Relaxed structures: Pca21 PtGeSe(010) on Pm-3m SrTiO3(100)

2 cells of PtGeSe(010) on 5 of SrTiO3(100), with [10-1] along [012]; the film is strained by +2.7% and +2.2% in the plane and −1.3% along its normal. The learned potential PET-MAD placed the film on the substrate, for up to three pairs of terminations. DFT then relaxed up to 6 Å on each side of the interface, with the rest of the substrate held and the rest of the film rigid, and the same atoms of each slab alone.

The interface (32 Ge, 75 O, 32 Pt, 32 Se, 25 Sr and 25 Ti atoms), relaxed in r2SCAN+rVV10:
221
Lattice="3.902 7.804 0 -7.804 3.902 0 0 0 56" pbc="T T F"
O -3.856 1.98 6.738
O 0.046 1.979 6.738
O -5.815 3.937 6.732
O -1.913 3.937 6.732
O -3.856 5.881 6.738
O 0.046 5.881 6.738
O -5.815 7.839 6.732
O -1.913 7.839 6.732
O 1.989 7.839 6.732
O -3.856 9.783 6.738
Ti -2.012 1.904 6.826
Ti -5.914 5.806 6.826
Ti -2.012 5.806 6.826
Ti 1.89 5.806 6.826
Ti -2.012 9.708 6.826
Sr -3.937 3.886 8.566
Sr -0.035 3.886 8.566
Sr -3.937 7.787 8.566
Sr -0.035 7.787 8.566
Sr 3.867 7.787 8.566
O -1.932 1.957 8.666
O -5.834 5.859 8.666
O -1.932 5.859 8.666
O 1.97 5.859 8.666
O -1.932 9.761 8.666
Ti -1.994 1.948 10.634
O -3.88 1.952 10.616
O 0.022 1.952 10.616
O -5.825 3.902 10.617
O -1.923 3.902 10.617
Ti -5.896 5.85 10.634
Ti -1.994 5.85 10.634
Ti 1.908 5.85 10.634
O -3.88 5.854 10.616
O 0.022 5.854 10.616
O -5.825 7.804 10.617
O -1.923 7.804 10.617
O 1.979 7.804 10.617
O -3.88 9.756 10.616
Ti -1.994 9.752 10.634
Sr 0 0 12.556
O -1.951 1.951 12.556
Sr -3.902 3.902 12.556
Sr 0 3.902 12.556
O -5.853 5.853 12.556
O -1.951 5.853 12.556
O 1.951 5.853 12.556
Sr -3.902 7.804 12.556
Sr 0 7.804 12.556
O -1.951 9.755 12.556
O -3.902 1.951 14.507
Ti -1.951 1.951 14.507
O 0 1.951 14.507
O -5.853 3.902 14.507
O -1.951 3.902 14.507
O 1.951 3.902 14.507
Ti -5.853 5.853 14.507
O -3.902 5.853 14.507
Ti -1.951 5.853 14.507
O 0 5.853 14.507
Ti 1.951 5.853 14.507
O -1.951 7.804 14.507
O 1.951 7.804 14.507
O -3.902 9.755 14.507
Ti -1.951 9.755 14.507
Sr 0 0 16.458
O -1.951 1.951 16.458
Sr -3.902 3.902 16.458
Sr 0 3.902 16.458
O -5.853 5.853 16.458
O -1.951 5.853 16.458
O 1.951 5.853 16.458
Sr -3.902 7.804 16.458
Sr 0 7.804 16.458
O -1.951 9.755 16.458
O -3.902 1.951 18.409
Ti -1.951 1.951 18.409
O 0 1.951 18.409
O -5.853 3.902 18.409
O -1.951 3.902 18.409
O 1.951 3.902 18.409
Ti -5.853 5.853 18.409
O -3.902 5.853 18.409
Ti -1.951 5.853 18.409
O 0 5.853 18.409
Ti 1.951 5.853 18.409
O -1.951 7.804 18.409
O 1.951 7.804 18.409
O -3.902 9.755 18.409
Ti -1.951 9.755 18.409
Sr 0 0 20.325
O -1.927 1.946 20.347
Sr -3.905 3.905 20.323
Sr 0.003 3.898 20.324
O -1.949 5.849 20.326
O 1.968 5.847 20.341
O -5.873 5.858 20.339
Sr -3.905 7.807 20.323
Sr 0 7.801 20.323
O -1.974 9.76 20.342
O -3.894 5.849 22.248
O -3.901 1.95 22.263
O -5.864 3.908 22.293
O -1.946 3.887 22.319
O 1.95 3.901 22.304
Ti -1.954 5.851 22.341
O -0.009 5.851 22.256
O -1.955 7.814 22.307
O 1.961 7.794 22.292
Ti -1.958 1.942 22.364
O 0.004 1.955 22.373
Ti 1.937 5.849 22.363
Ti -5.841 5.856 22.365
O -3.909 9.748 22.367
Ti -1.946 9.762 22.363
Sr -3.896 3.9 24.083
Sr -0.01 3.914 24.09
Sr -3.886 7.793 24.084
Sr -0.007 7.803 24.078
Sr 3.9 7.802 24.08
O -5.725 5.863 24.25
O -1.957 5.856 24.212
O -2.022 1.886 24.268
O 1.826 5.84 24.256
O -1.885 9.807 24.254
Se -2.154 4.112 26.939
Se -1.636 7.539 26.945
Se -4.095 9.957 26.95
Se 0.284 1.685 26.951
Pt -2.163 1.709 27.71
Pt -6.051 3.646 27.73
Pt -0.185 5.612 27.722
Pt -4.112 7.534 27.739
Ge 1.245 3.627 28.235
Ge -4.075 5.098 28.235
Ge 1.792 7.059 28.218
Ge -0.716 9.473 28.227
Ge -1.707 2.761 29.871
Ge -7.059 4.24 29.884
Ge -1.204 6.192 29.884
Ge -3.649 8.637 29.896
Pt 0.71 2.74 30.505
Pt -3.112 4.714 30.504
Pt 2.733 6.671 30.504
Pt -1.238 8.595 30.509
Se -5.166 3.298 31.226
Se 0.686 5.246 31.224
Se -4.601 6.735 31.225
Se 1.252 8.688 31.226
Se 0.286 1.848 32.931
Se -2.242 4.267 32.928
Se -1.664 7.701 32.931
Se -4.193 10.12 32.928
Pt -2.235 1.738 33.654
Pt -6.022 3.732 33.653
Pt -0.169 5.683 33.653
Pt -4.186 7.591 33.654
Ge 1.206 3.69 34.335
Ge -4.092 5.17 34.331
Ge 1.761 7.12 34.331
Ge -0.745 9.543 34.335
Ge -1.721 2.714 35.869
Ge -7.014 4.191 35.872
Ge -1.161 6.142 35.872
Ge -3.672 8.567 35.869
Pt 0.692 2.709 36.548
Pt -3.095 4.709 36.547
Pt 2.757 6.66 36.547
Pt -1.259 8.562 36.548
Se -5.165 3.282 37.274
Se 0.689 5.234 37.274
Se -4.594 6.727 37.274
Se 1.259 8.678 37.274
Se 0.286 1.848 38.943
Se -2.242 4.267 38.94
Se -1.664 7.701 38.943
Se -4.193 10.12 38.94
Pt -2.235 1.738 39.665
Pt -6.022 3.732 39.665
Pt -0.169 5.683 39.665
Pt -4.186 7.591 39.665
Ge 1.206 3.69 40.346
Ge -4.092 5.17 40.343
Ge 1.761 7.12 40.343
Ge -0.745 9.543 40.346
Ge -1.721 2.714 41.88
Ge -7.014 4.191 41.883
Ge -1.161 6.142 41.883
Ge -3.672 8.567 41.88
Pt 0.692 2.709 42.559
Pt -3.095 4.709 42.558
Pt 2.757 6.66 42.558
Pt -1.259 8.562 42.559
Se -5.165 3.282 43.285
Se 0.689 5.234 43.285
Se -4.594 6.727 43.285
Se 1.259 8.678 43.285
Se 0.266 1.859 44.977
Se -2.236 4.28 44.973
Se -1.685 7.712 44.977
Se -4.187 10.133 44.973
Pt -2.227 1.782 45.681
Pt -6.045 3.76 45.681
Pt -0.193 5.711 45.681
Pt -4.178 7.635 45.681
Ge 1.212 3.754 46.3
Ge -4.129 5.226 46.299
Ge 1.724 7.177 46.299
Ge -0.739 9.607 46.3
Ge -1.723 2.706 47.977
Ge -7.004 4.196 47.975
Ge -1.151 6.147 47.975
Ge -3.674 8.559 47.977
Pt 0.75 2.757 48.467
Pt -3.16 4.707 48.465
Pt 2.693 6.657 48.465
Pt -1.201 8.61 48.467
Se -5.128 3.231 49.286
Se 0.725 5.182 49.286
Se -4.6 6.661 49.285
Se 1.253 8.612 49.285

The strained slab of Pca21 PtGeSe(010) alone (32 Ge, 32 Pt and 32 Se atoms), relaxed in r2SCAN+rVV10:
96
Lattice="3.902 7.804 0 -7.804 3.902 0 0 0 35.84" pbc="T T F"
Se 0.315 1.667 6.721
Se -2.164 4.092 6.721
Se -1.636 7.52 6.721
Se -4.115 9.944 6.721
Pt -2.151 1.692 7.544
Pt -6.059 3.641 7.544
Pt -0.206 5.592 7.544
Pt -4.102 7.545 7.544
Ge 1.234 3.598 8.035
Ge -4.058 5.086 8.034
Ge 1.795 7.037 8.034
Ge -0.717 9.451 8.035
Ge -1.702 2.751 9.692
Ge -7.053 4.219 9.69
Ge -1.2 6.17 9.69
Ge -3.652 8.604 9.691
Pt 0.714 2.715 10.314
Pt -3.111 4.693 10.313
Pt 2.742 6.644 10.313
Pt -1.237 8.568 10.314
Se -5.16 3.27 11.033
Se 0.693 5.221 11.033
Se -4.598 6.709 11.034
Se 1.255 8.66 11.034
Se 0.296 1.811 12.744
Se -2.232 4.23 12.741
Se -1.655 7.664 12.744
Se -4.184 10.083 12.741
Pt -2.225 1.701 13.466
Pt -6.013 3.695 13.466
Pt -0.16 5.646 13.466
Pt -4.176 7.554 13.466
Ge 1.215 3.653 14.148
Ge -4.082 5.132 14.143
Ge 1.771 7.083 14.143
Ge -0.736 9.506 14.148
Ge -1.712 2.677 15.681
Ge -7.004 4.154 15.684
Ge -1.151 6.105 15.684
Ge -3.663 8.53 15.681
Pt 0.702 2.672 16.36
Pt -3.086 4.672 16.359
Pt 2.767 6.623 16.359
Pt -1.249 8.525 16.36
Se -5.155 3.245 17.087
Se 0.698 5.196 17.087
Se -4.585 6.69 17.086
Se 1.268 8.641 17.086
Se 0.296 1.811 18.756
Se -2.232 4.23 18.753
Se -1.655 7.664 18.756
Se -4.184 10.083 18.753
Pt -2.225 1.701 19.478
Pt -6.013 3.695 19.478
Pt -0.16 5.646 19.478
Pt -4.176 7.554 19.478
Ge 1.215 3.653 20.159
Ge -4.082 5.132 20.155
Ge 1.771 7.083 20.155
Ge -0.736 9.506 20.159
Ge -1.712 2.677 21.693
Ge -7.004 4.154 21.696
Ge -1.151 6.105 21.696
Ge -3.663 8.53 21.693
Pt 0.702 2.672 22.372
Pt -3.086 4.672 22.371
Pt 2.767 6.623 22.371
Pt -1.249 8.525 22.372
Se -5.155 3.245 23.098
Se 0.698 5.196 23.098
Se -4.585 6.69 23.098
Se 1.268 8.641 23.098
Se 0.275 1.822 24.789
Se -2.227 4.243 24.786
Se -1.676 7.675 24.789
Se -4.177 10.096 24.786
Pt -2.218 1.745 25.493
Pt -6.036 3.723 25.494
Pt -0.183 5.674 25.494
Pt -4.169 7.598 25.493
Ge 1.221 3.717 26.113
Ge -4.12 5.189 26.112
Ge 1.733 7.14 26.112
Ge -0.73 9.57 26.113
Ge -1.714 2.669 27.789
Ge -6.995 4.159 27.788
Ge -1.142 6.11 27.788
Ge -3.665 8.522 27.789
Pt 0.76 2.72 28.28
Pt -3.151 4.669 28.277
Pt 2.702 6.62 28.277
Pt -1.191 8.573 28.28
Se -5.119 3.194 29.098
Se 0.734 5.145 29.098
Se -4.59 6.624 29.098
Se 1.263 8.575 29.098

The interface (32 Ge, 75 O, 32 Pt, 32 Se, 25 Sr and 25 Ti atoms), relaxed in r2SCAN+rVV10:
221
Lattice="3.902 7.804 0 -7.804 3.902 0 0 0 56" pbc="T T F"
O -1.954 1.948 6.759
O -5.856 5.85 6.759
O -1.954 5.85 6.759
O 1.948 5.85 6.759
O -1.954 9.752 6.759
Sr -7.8 3.904 6.968
Sr -3.898 3.904 6.968
Sr 0.004 3.904 6.968
Sr -3.898 7.806 6.968
Sr 0.004 7.806 6.968
O -0.001 1.949 8.705
Ti -1.95 1.952 8.66
O -5.854 3.9 8.704
O -1.952 3.9 8.704
O 1.95 3.9 8.704
Ti -5.852 5.854 8.66
O -3.903 5.851 8.705
Ti -1.95 5.854 8.66
O -0.001 5.851 8.705
Ti 1.952 5.854 8.66
O -1.952 7.802 8.704
O 1.95 7.802 8.704
O -3.903 9.753 8.705
Ti -1.95 9.756 8.66
O -0.001 9.753 8.705
O -1.952 1.949 10.671
Sr -7.802 3.903 10.713
Sr -3.9 3.903 10.713
Sr 0.002 3.903 10.713
O -5.854 5.851 10.671
O -1.952 5.851 10.671
O 1.95 5.851 10.671
Sr -3.9 7.805 10.713
Sr 0.002 7.805 10.713
O -1.952 9.753 10.671
O -3.902 1.951 12.606
Ti -1.951 1.951 12.606
O 0 1.951 12.606
O -5.853 3.902 12.606
O -1.951 3.902 12.606
O 1.951 3.902 12.606
Ti -5.853 5.853 12.606
O -3.902 5.853 12.606
Ti -1.951 5.853 12.606
O 0 5.853 12.606
Ti 1.951 5.853 12.606
O -1.951 7.804 12.606
O 1.951 7.804 12.606
O -3.902 9.755 12.606
Ti -1.951 9.755 12.606
Sr 0 0 14.557
O -1.951 1.951 14.557
Sr -3.902 3.902 14.557
Sr 0 3.902 14.557
O -5.853 5.853 14.557
O -1.951 5.853 14.557
O 1.951 5.853 14.557
Sr -3.902 7.804 14.557
Sr 0 7.804 14.557
O -1.951 9.755 14.557
O -3.902 1.951 16.508
Ti -1.951 1.951 16.508
O 0 1.951 16.508
O -5.853 3.902 16.508
O -1.951 3.902 16.508
O 1.951 3.902 16.508
Ti -5.853 5.853 16.508
O -3.902 5.853 16.508
Ti -1.951 5.853 16.508
O 0 5.853 16.508
Ti 1.951 5.853 16.508
O -1.951 7.804 16.508
O 1.951 7.804 16.508
O -3.902 9.755 16.508
Ti -1.951 9.755 16.508
Sr 0 0 18.459
O -1.951 1.951 18.459
Sr -3.902 3.902 18.459
Sr 0 3.902 18.459
O -5.853 5.853 18.459
O -1.951 5.853 18.459
O 1.951 5.853 18.459
Sr -3.902 7.804 18.459
Sr 0 7.804 18.459
O -1.951 9.755 18.459
Ti -1.983 1.925 20.378
O -3.882 1.959 20.401
O 0.018 1.964 20.39
O -5.834 3.903 20.38
O -1.937 3.913 20.414
Ti -5.887 5.825 20.403
Ti -1.978 5.833 20.378
Ti 1.916 5.833 20.404
O -3.882 5.862 20.413
O 0.011 5.859 20.377
O -5.833 7.808 20.429
O -1.931 7.815 20.392
O 1.971 7.814 20.379
Ti -1.984 9.733 20.378
O -3.889 9.762 20.414
O -1.903 1.932 22.343
O -1.918 9.781 22.347
Sr -3.932 3.889 22.444
Sr -0.006 3.871 22.444
O -5.844 5.798 22.369
O -1.898 5.9 22.359
O 1.913 5.912 22.355
Sr 3.865 7.772 22.447
Sr -3.946 7.769 22.454
Sr -0.014 7.776 22.451
Ti -2.007 1.897 24.178
O -3.863 1.987 24.209
O -1.895 3.936 24.211
Ti -1.999 5.796 24.189
Ti 1.894 5.783 24.248
O -5.831 7.837 24.192
Ti -2.007 9.695 24.178
O -3.855 9.773 24.197
O 0.03 1.973 24.302
Ti -5.931 5.775 24.263
O -3.849 5.871 24.285
O -1.928 7.839 24.311
O 1.987 7.852 24.297
O -5.832 3.909 24.384
O 0.033 5.874 24.382
Se -3.412 3.713 26.942
Se -0.01 8.109 26.927
Se 2.428 5.684 26.954
Se -5.845 6.165 26.966
Pt -1.969 1.787 27.714
Pt -5.855 3.746 27.691
Pt -0.022 5.705 27.69
Pt -3.897 7.65 27.691
Ge -0.004 3.255 28.18
Ge -2.469 5.663 28.2
Ge 3.396 7.639 28.175
Ge -1.915 9.095 28.19
Ge 0.44 6.775 29.834
Ge -4.904 8.228 29.85
Ge -2.985 2.397 29.853
Ge -5.415 4.803 29.855
Pt 0.979 2.858 30.453
Pt -2.998 4.788 30.475
Pt 2.86 6.735 30.451
Pt -0.978 8.713 30.471
Se -1.074 1.436 31.173
Se -0.502 4.876 31.183
Se -3.016 7.288 31.193
Se -2.463 10.725 31.193
Se -3.42 3.889 32.893
Se 2.433 5.84 32.893
Se -5.949 6.308 32.889
Se -0.096 8.259 32.889
Pt -1.925 1.871 33.615
Pt -5.941 3.779 33.615
Pt -0.088 5.73 33.615
Pt -3.876 7.724 33.615
Ge 0.005 3.308 34.292
Ge -2.501 5.731 34.296
Ge 3.352 7.682 34.296
Ge -1.946 9.161 34.292
Ge -2.917 2.33 35.833
Ge -5.428 4.755 35.83
Ge 0.425 6.706 35.83
Ge -4.868 8.183 35.833
Pt 1.002 2.848 36.508
Pt -3.015 4.75 36.509
Pt 2.838 6.701 36.509
Pt -0.949 8.701 36.508
Se -1.067 1.421 37.235
Se -0.497 4.866 37.235
Se -3.018 7.274 37.235
Se -2.448 10.719 37.235
Se -3.42 3.889 38.904
Se 2.433 5.84 38.904
Se -5.949 6.308 38.901
Se -0.096 8.259 38.901
Pt -1.925 1.871 39.626
Pt -5.941 3.779 39.627
Pt -0.088 5.73 39.627
Pt -3.876 7.724 39.626
Ge 0.005 3.308 40.304
Ge -2.501 5.731 40.308
Ge 3.352 7.682 40.308
Ge -1.946 9.161 40.304
Ge -2.917 2.33 41.845
Ge -5.428 4.755 41.841
Ge 0.425 6.706 41.841
Ge -4.868 8.183 41.845
Pt 1.002 2.848 42.519
Pt -3.015 4.75 42.521
Pt 2.838 6.701 42.521
Pt -0.949 8.701 42.519
Se -1.067 1.421 43.247
Se -0.497 4.866 43.246
Se -3.018 7.274 43.247
Se -2.448 10.719 43.246
Se -3.441 3.9 44.938
Se 2.412 5.851 44.938
Se -5.943 6.32 44.934
Se -0.09 8.271 44.934
Pt -1.948 1.899 45.642
Pt -5.934 3.823 45.642
Pt -0.081 5.774 45.642
Pt -3.899 7.752 45.642
Ge -0.032 3.365 46.26
Ge -2.495 5.795 46.262
Ge 3.358 7.746 46.262
Ge -1.983 9.218 46.26
Ge -2.907 2.335 47.936
Ge -5.43 4.747 47.938
Ge 0.423 6.698 47.938
Ge -4.858 8.188 47.936
Pt 0.937 2.845 48.426
Pt -2.957 4.798 48.428
Pt 2.896 6.749 48.428
Pt -1.014 8.698 48.426
Se -1.031 1.37 49.247
Se -0.502 4.8 49.247
Se -2.982 7.223 49.247
Se -2.454 10.653 49.247
